Relaxed structures from a DFT study of SiH4 adsorbed on bare MgO(100)

They can include metastable forms and reference structures, such as a clean host or a free molecule. Learned potentials proposed many of the starting structures, and made any amorphous part.

A slab (H4Mg48O48Si), relaxed in r2SCAN+rVV10 with the first 32 atoms held:
101
Lattice="11.8655 0 0 0 11.8655 0 0 0 21" pbc="T T F"
O 1.464 1.476 5
O 4.431 1.476 5
O 7.397 1.476 5
O 10.364 1.476 5
Mg 2.948 2.96 5.04
Mg 5.915 2.96 5.04
Mg 8.881 2.96 5.04
Mg 11.847 2.96 5.04
O 1.464 4.442 5
O 4.431 4.442 5
O 7.397 4.442 5
O 10.364 4.442 5
Mg 2.948 5.926 5.04
Mg 5.915 5.926 5.04
Mg 8.881 5.926 5.04
Mg 11.847 5.926 5.04
O 1.464 7.408 5
O 4.431 7.408 5
O 7.397 7.408 5
O 10.364 7.408 5
Mg 2.948 8.892 5.04
Mg 5.915 8.892 5.04
Mg 8.881 8.892 5.04
Mg 11.847 8.892 5.04
O 1.464 10.375 5
O 4.431 10.375 5
O 7.397 10.375 5
O 10.364 10.375 5
Mg 2.948 11.859 5.04
Mg 5.915 11.859 5.04
Mg 8.881 11.859 5.04
Mg 11.847 11.859 5.04
Mg 1.465 1.476 7.12
Mg 4.431 1.476 7.121
Mg 7.397 1.474 7.121
Mg 10.364 1.476 7.121
O 2.948 2.96 7.12
O 5.915 2.959 7.121
O 8.88 2.959 7.121
O 11.847 2.96 7.12
Mg 1.465 4.443 7.12
Mg 4.431 4.443 7.119
Mg 7.397 4.443 7.12
Mg 10.364 4.443 7.12
O 2.948 5.926 7.12
O 5.914 5.925 7.12
O 8.881 5.925 7.12
O 11.847 5.926 7.12
Mg 1.465 7.409 7.12
Mg 4.431 7.409 7.12
Mg 7.397 7.409 7.12
Mg 10.364 7.409 7.12
O 2.948 8.892 7.12
O 5.914 8.891 7.12
O 8.881 8.891 7.119
O 11.847 8.892 7.12
Mg 1.465 10.375 7.12
Mg 4.431 10.375 7.12
Mg 7.397 10.375 7.122
Mg 10.364 10.375 7.12
O 2.948 11.858 7.12
O 5.914 11.859 7.123
O 8.881 11.859 7.123
O 11.847 11.858 7.12
O 1.465 1.476 9.241
O 4.43 1.479 9.239
O 7.397 1.477 9.248
O 10.365 1.479 9.239
Mg 2.947 2.959 9.2
Mg 5.91 2.964 9.198
Mg 8.884 2.964 9.198
Mg 11.848 2.959 9.2
O 1.465 4.443 9.241
O 4.431 4.443 9.241
O 7.397 4.442 9.24
O 10.364 4.443 9.241
Mg 2.948 5.926 9.201
Mg 5.914 5.926 9.201
Mg 8.881 5.926 9.201
Mg 11.847 5.926 9.201
O 1.465 7.409 9.241
O 4.431 7.409 9.241
O 7.397 7.408 9.241
O 10.364 7.409 9.241
Mg 2.948 8.892 9.201
Mg 5.914 8.892 9.2
Mg 8.88 8.892 9.2
Mg 11.847 8.892 9.201
O 1.465 10.376 9.241
O 4.429 10.374 9.24
O 7.397 10.372 9.236
O 10.366 10.374 9.24
Mg 2.947 11.859 9.201
Mg 5.908 11.853 9.209
Mg 8.887 11.853 9.209
Mg 11.848 11.859 9.201
H 6.168 0.304 11.597
H 8.625 0.307 11.599
H 7.394 2.393 11.976
Si 7.396 0.924 12.155
H 7.395 0.632 13.614

A slab (H4Mg48O48Si), relaxed in r2SCAN+rVV10 with the first 32 atoms held:
101
Lattice="11.8655 0 0 0 11.8655 0 0 0 21" pbc="T T F"
O 1.464 1.476 5
O 4.431 1.476 5
O 7.397 1.476 5
O 10.364 1.476 5
Mg 2.948 2.96 5.04
Mg 5.915 2.96 5.04
Mg 8.881 2.96 5.04
Mg 11.847 2.96 5.04
O 1.464 4.442 5
O 4.431 4.442 5
O 7.397 4.442 5
O 10.364 4.442 5
Mg 2.948 5.926 5.04
Mg 5.915 5.926 5.04
Mg 8.881 5.926 5.04
Mg 11.847 5.926 5.04
O 1.464 7.408 5
O 4.431 7.408 5
O 7.397 7.408 5
O 10.364 7.408 5
Mg 2.948 8.892 5.04
Mg 5.915 8.892 5.04
Mg 8.881 8.892 5.04
Mg 11.847 8.892 5.04
O 1.464 10.375 5
O 4.431 10.375 5
O 7.397 10.375 5
O 10.364 10.375 5
Mg 2.948 11.859 5.04
Mg 5.915 11.859 5.04
Mg 8.881 11.859 5.04
Mg 11.847 11.859 5.04
Mg 1.462 1.476 7.121
Mg 4.431 1.476 7.119
Mg 7.398 1.476 7.12
Mg 10.364 1.476 7.122
O 2.948 2.959 7.121
O 5.914 2.959 7.12
O 8.88 2.96 7.12
O 11.847 2.959 7.123
Mg 1.464 4.442 7.121
Mg 4.432 4.443 7.119
Mg 7.398 4.443 7.12
Mg 10.364 4.443 7.12
O 2.948 5.926 7.12
O 5.915 5.926 7.12
O 8.88 5.926 7.12
O 11.847 5.926 7.12
Mg 1.465 7.409 7.12
Mg 4.431 7.409 7.12
Mg 7.398 7.409 7.12
Mg 10.364 7.409 7.121
O 2.948 8.892 7.12
O 5.915 8.892 7.12
O 8.88 8.892 7.12
O 11.847 8.892 7.12
Mg 1.464 10.375 7.121
Mg 4.432 10.375 7.119
Mg 7.398 10.375 7.12
Mg 10.364 10.375 7.12
O 2.948 11.859 7.121
O 5.914 11.858 7.12
O 8.88 11.858 7.119
O 11.848 11.858 7.123
O 1.466 1.476 9.248
O 4.43 1.476 9.24
O 7.396 1.476 9.241
O 10.36 1.476 9.236
Mg 2.952 2.963 9.198
Mg 5.915 2.959 9.201
Mg 8.88 2.959 9.2
Mg 11.841 2.966 9.209
O 1.467 4.444 9.239
O 4.432 4.443 9.241
O 7.397 4.442 9.241
O 10.362 4.444 9.24
Mg 2.948 5.926 9.2
Mg 5.915 5.926 9.201
Mg 8.881 5.926 9.201
Mg 11.847 5.926 9.201
O 1.465 7.409 9.241
O 4.431 7.409 9.241
O 7.398 7.409 9.241
O 10.364 7.409 9.241
Mg 2.948 8.891 9.2
Mg 5.915 8.892 9.201
Mg 8.881 8.892 9.201
Mg 11.847 8.891 9.201
O 1.467 10.374 9.239
O 4.432 10.375 9.241
O 7.397 10.375 9.241
O 10.363 10.373 9.24
Mg 2.952 11.854 9.198
Mg 5.915 11.858 9.201
Mg 8.88 11.859 9.2
Mg 11.842 11.852 9.209
H 0.302 0.256 11.605
H 0.277 2.714 11.59
H 2.375 1.509 11.984
Si 0.905 1.494 12.157
H 0.607 1.502 13.614
